Relaxed point defects in BaMg8Al4 (I4/mmm)

Each is one defect in a periodic cell, named by the atoms that it adds and removes. Nearby atoms may have rearranged, and its site needn't be the most stable one. Unless it was free, the lattice is the bulk crystal's, which may come from another functional.

One interstitial B atom (Al20BBa5Mg40), relaxed in r2SCAN with the lattice free:
66
Lattice="-0.0305 -10.0939 0.0632 4.9675 4.9675 14.3074 -0.1283 19.9984 28.6149" pbc="T T T"
Mg -0.029 -2.206 8.519
Mg 1.458 -5.065 8.582
Mg 2.216 -0.016 8.606
Mg -0.029 2.235 8.641
Al 2.556 -2.543 10.017
Al 2.492 2.496 10.039
Mg 0.116 6.527 11.026
Mg 2.847 4.991 11.402
Mg 3.545 -0.065 11.495
Ba -0.026 -0.031 11.479
Al 2.54 -2.598 12.895
Al 2.445 2.445 12.897
Mg 1.279 4.975 14.151
Mg 2.156 -0.13 14.347
Ba 4.922 4.916 14.315
Mg -0.055 7.634 14.277
Al 2.434 7.433 15.713
Al 2.395 2.398 15.755
Mg 4.889 -2.937 17.243
Mg 3.428 -0.134 17.226
Mg 4.907 2.675 17.188
Mg 2.656 4.92 17.153
Al 2.38 2.395 18.621
Al 2.409 7.442 18.613
Mg 4.912 1.365 20.035
Mg 4.932 8.496 20.041
Mg 2.126 9.967 20.021
Mg -0.096 12.187 20.032
Mg 1.362 4.926 20.059
Ba 4.915 4.943 20.05
Mg -0.109 7.732 20.08
Al 2.398 2.424 21.467
Al 2.416 7.449 21.488
Mg 3.475 9.991 22.822
Mg 2.701 4.938 22.921
Mg -0.102 6.4 22.938
Ba -0.069 9.951 22.934
Mg -0.068 13.527 22.904
Al 2.426 12.482 24.248
Al 2.425 7.424 24.388
Mg 1.419 14.943 25.731
Mg 2.224 9.913 25.824
Mg -0.028 12.15 25.797
Mg -0.076 17.766 25.754
Mg 4.883 8.579 25.95
B 4.114 10.712 27.204
Al 2.526 12.3 27.204
Al 2.362 7.288 27.269
Mg 2.676 14.854 28.611
Mg 4.867 7.011 28.699
Mg -0.118 13.407 28.677
Mg 3.331 9.742 29.075
Al 2.338 17.365 30.084
Al 2.344 12.399 30.16
Mg 1.299 14.893 31.505
Ba 4.875 14.894 31.475
Mg 4.829 8.37 31.582
Mg 1.97 9.857 31.645
Mg 4.835 11.351 31.587
Al 2.34 17.423 32.937
Al 2.307 12.397 33.005
Mg 2.639 14.921 34.376
Mg 3.397 19.977 34.373
Al 2.37 17.453 35.779
Al 2.337 12.415 35.85
Mg 4.827 21.344 42.913
